Relaxed structures: Pm-3m NdCd(100) on C2/m CoGe(001)

3 cells of NdCd(100) on 2 of CoGe(001), with [010] along [010]; the film is strained by +0.8% and −3.1% in the plane and +2.4% along its normal. The learned potential PET-MAD placed the film on the substrate, for up to three pairs of terminations. DFT then relaxed up to 6 Å on each side of the interface, with the rest of the substrate held and the rest of the film rigid, and the same atoms of each slab alone.

The interface (12 Cd, 24 Co, 24 Ge and 12 Nd atoms), relaxed in r2SCAN+rVV10:
72
Lattice="3.704 0 0 0 11.5548 0 0 0 43.2" pbc="T T F"
Ge 3.701 0.101 7.014
Ge 1.849 5.878 7.014
Ge 1.85 3.228 7.58
Ge 3.702 9.005 7.58
Co 3.702 4.593 7.764
Co 1.85 10.37 7.764
Co 3.701 2.03 8.305
Co 1.849 7.808 8.305
Ge 1.85 1.048 9.417
Co 1.85 5.393 9.371
Ge 3.702 6.825 9.417
Co 3.702 11.17 9.371
Ge 3.7 3.908 10.018
Ge 1.848 9.686 10.018
Co 3.703 1.654 10.803
Co 1.851 7.431 10.803
Ge 1.851 5.138 11.741
Ge 3.703 10.916 11.741
Ge 1.852 2.197 12.188
Ge 0 7.974 12.188
Co 0 3.623 12.4
Co 1.852 9.4 12.4
Co 0 1.212 13.235
Co 1.852 6.99 13.235
Co 1.852 4.579 14.07
Co 0 10.357 14.07
Ge 1.852 0.228 14.283
Ge 0 6.005 14.283
Ge 0 3.079 14.764
Ge 1.852 8.856 14.764
Co 1.853 6.538 15.639
Co 0 0.819 15.652
Ge 0.002 10.127 16.479
Ge 1.852 4.309 16.6
Ge 0.002 7.133 16.943
Ge 1.852 1.381 16.973
Co 1.855 8.582 17.079
Co 0 2.84 17.222
Co 0 0.44 18.09
Co 1.854 6.2 18.083
Co 0.005 9.576 18.737
Co 1.848 3.922 19.182
Ge 0.002 5.444 19.24
Ge 1.864 8.176 19.34
Ge 1.852 10.854 19.279
Ge 3.694 2.379 19.553
Co 3.7 0.056 20.41
Co 1.868 6.231 20.633
Nd 0.03 8.555 21.672
Nd 1.839 1.219 21.776
Nd 0.04 4.49 21.98
Cd 1.898 6.652 23.601
Cd 1.931 10.322 23.941
Cd 1.933 2.893 24.372
Nd 0.07 8.477 25.805
Nd 0.076 0.771 25.851
Nd 0.076 4.875 25.908
Cd 1.928 2.79 27.809
Cd 1.928 6.642 27.809
Cd 1.928 10.493 27.809
Nd 0.076 0.864 29.765
Nd 0.076 4.716 29.765
Nd 0.076 8.568 29.765
Cd 1.935 2.792 31.829
Cd 1.935 6.643 31.829
Cd 1.935 10.495 31.829
Nd 0.079 0.858 33.89
Nd 0.079 4.71 33.89
Nd 0.079 8.561 33.89
Cd 1.933 2.785 35.84
Cd 1.933 6.636 35.84
Cd 1.933 10.488 35.84

The strained slab of Pm-3m NdCd(100) alone (12 Cd and 12 Nd atoms), relaxed in r2SCAN+rVV10:
24
Lattice="3.704 0 0 0 11.5548 0 0 0 28" pbc="T T F"
Nd 0.4 0.627 7.287
Nd 0.399 4.473 7.301
Nd 0.399 8.334 7.298
Cd 2.252 2.544 9.107
Cd 2.252 6.406 9.102
Cd 2.252 10.263 9.104
Nd 0.399 0.626 11.109
Nd 0.4 4.479 11.107
Nd 0.4 8.331 11.107
Cd 2.252 2.553 13.024
Cd 2.252 6.404 13.024
Cd 2.252 10.256 13.024
Nd 0.4 0.627 14.981
Nd 0.4 4.479 14.981
Nd 0.4 8.33 14.981
Cd 2.259 2.554 17.045
Cd 2.259 6.406 17.045
Cd 2.259 10.258 17.045
Nd 0.403 0.621 19.106
Nd 0.403 4.473 19.106
Nd 0.403 8.324 19.106
Cd 2.257 2.547 21.056
Cd 2.257 6.399 21.056
Cd 2.257 10.251 21.056

The interface (12 Cd, 24 Co, 24 Ge and 12 Nd atoms), relaxed in r2SCAN+rVV10:
72
Lattice="3.704 0 0 0 11.5548 0 0 0 43.2" pbc="T T F"
Co 3.702 2.193 6.779
Co 1.85 7.97 6.779
Ge 3.703 0.071 7.62
Ge 1.851 5.848 7.62
Ge 1.85 3.096 7.785
Ge 3.702 8.873 7.785
Co 0.001 4.479 8.367
Co 1.853 10.257 8.367
Co 3.7 2.07 9.075
Co 1.848 7.847 9.075
Co 1.852 5.414 9.989
Co 0 11.191 9.989
Ge 1.851 1.091 10.108
Ge 3.703 6.869 10.108
Ge 3.701 3.898 10.647
Ge 1.849 9.675 10.647
Co 0 1.634 11.502
Co 1.852 7.412 11.502
Ge 1.852 5.124 12.377
Ge 0 10.901 12.377
Ge 1.852 2.197 12.858
Ge 0 7.974 12.858
Co 0 3.623 13.071
Co 1.852 9.4 13.071
Co 0 1.212 13.905
Co 1.852 6.99 13.905
Co 1.852 4.579 14.74
Co 0 10.357 14.74
Ge 1.852 0.228 14.953
Ge 0 6.005 14.953
Ge 0.002 3.054 15.41
Ge 1.852 8.848 15.401
Co 1.855 6.577 16.311
Co 0 0.775 16.393
Ge 1.859 4.284 17.07
Ge 3.698 10.108 17.112
Ge 0.007 7.097 17.723
Co 0.018 2.778 17.767
Co 1.837 8.587 17.775
Ge 1.852 1.278 17.887
Co 1.875 6.097 18.707
Co 3.694 0.323 18.986
Co 3.658 9.214 19.229
Co 1.896 3.607 19.277
Ge 0.039 5.152 19.777
Ge 1.808 10.602 19.943
Ge 0.057 2.53 20.211
Ge 1.77 7.882 20.202
Nd 1.926 5.232 22.025
Nd 1.94 1.257 22.061
Nd 3.549 9.35 22.088
Cd 0.272 3.262 24.184
Cd 0.336 7.038 24.274
Cd 0.361 11.257 24.489
Nd 2.195 9.099 26.097
Nd 2.202 5.223 26.165
Nd 2.201 1.496 26.266
Cd 0.351 3.353 28.094
Cd 0.351 7.204 28.094
Cd 0.351 11.056 28.094
Nd 2.203 1.427 30.05
Nd 2.203 5.279 30.05
Nd 2.203 9.13 30.05
Cd 0.359 3.354 32.114
Cd 0.359 7.206 32.114
Cd 0.359 11.057 32.114
Nd 2.207 1.421 34.175
Nd 2.207 5.272 34.175
Nd 2.207 9.124 34.175
Cd 0.357 3.347 36.125
Cd 0.357 7.199 36.125
Cd 0.357 11.05 36.125

The interface (12 Cd, 24 Co, 24 Ge and 12 Nd atoms), relaxed in r2SCAN+rVV10:
72
Lattice="3.704 0 0 0 11.5548 0 0 0 43.2" pbc="T T F"
Co 3.704 2.256 6.763
Co 1.852 8.033 6.763
Ge 1.852 1.128 7.472
Ge 0 6.905 7.472
Co 1.851 5.398 7.662
Co 3.703 11.175 7.662
Ge 3.701 3.993 8.235
Ge 1.849 9.771 8.235
Co 3.703 1.645 9.033
Co 1.851 7.422 9.033
Ge 1.852 5.129 9.968
Ge 0 10.907 9.968
Ge 1.851 2.174 10.375
Ge 3.703 7.951 10.375
Co 0.002 3.626 10.649
Co 1.854 9.403 10.649
Co 3.702 1.212 11.46
Co 1.85 6.99 11.46
Co 1.852 4.579 12.302
Co 0 10.357 12.302
Ge 1.852 0.228 12.515
Ge 0 6.005 12.515
Ge 0 3.079 12.995
Ge 1.852 8.856 12.995
Co 0 0.808 13.864
Co 1.852 6.586 13.864
Ge 1.852 4.315 14.732
Ge 0 10.093 14.732
Ge 1.847 1.354 15.207
Ge 3.703 7.135 15.209
Co 3.7 2.813 15.38
Co 1.848 8.595 15.406
Co 3.694 0.416 16.284
Co 1.854 6.203 16.29
Co 1.848 3.821 17.071
Co 3.699 9.603 17.081
Ge 0 5.282 17.416
Ge 1.836 11.054 17.398
Ge 3.693 2.29 17.686
Ge 1.856 8.066 17.733
Co 3.671 0.023 18.785
Co 1.854 5.793 18.772
Ge 1.848 3.493 19.403
Ge 3.7 9.319 19.43
Ge 1.805 0.525 20.09
Co 3.701 2.207 20.066
Co 1.824 7.893 20.111
Ge 0.006 6.283 20.162
Nd 1.881 4.833 21.964
Nd 3.494 8.548 22.245
Nd 3.574 1.088 22.386
Cd 1.608 10.578 24.319
Cd 1.591 2.894 24.534
Cd 1.571 6.83 24.473
Nd 3.426 4.873 26.238
Nd 3.423 0.938 26.302
Nd 3.43 8.741 26.325
Cd 1.572 2.924 28.202
Cd 1.572 6.776 28.202
Cd 1.572 10.627 28.202
Nd 3.424 0.998 30.159
Nd 3.424 4.85 30.159
Nd 3.424 8.701 30.159
Cd 1.579 2.925 32.223
Cd 1.579 6.777 32.223
Cd 1.579 10.629 32.223
Nd 3.427 0.992 34.284
Nd 3.427 4.844 34.284
Nd 3.427 8.695 34.284
Cd 1.577 2.918 36.234
Cd 1.577 6.77 36.234
Cd 1.577 10.622 36.234
